Relaxed structures: NaLaAsI

In NaLaAsI, every As atom was replaced by P, Sb or Bi. Each began in the structure of NaLaAsI, and the atoms and the lattice relaxed within its symmetry.

NaLaPI (P4/mmm), held on the lattice of NaLaAsI, relaxed in PBE (VASP):
{"group": "P4/mmm", "cell": {"a": 4.36, "c": 6.657}, "sites": [["I", "1b", 0, 0, 0.5], ["La", "1a", 0, 0, 0], ["Na", "1d", 0.5, 0.5, 0.5], ["P", "1c", 0.5, 0.5, 0]]}
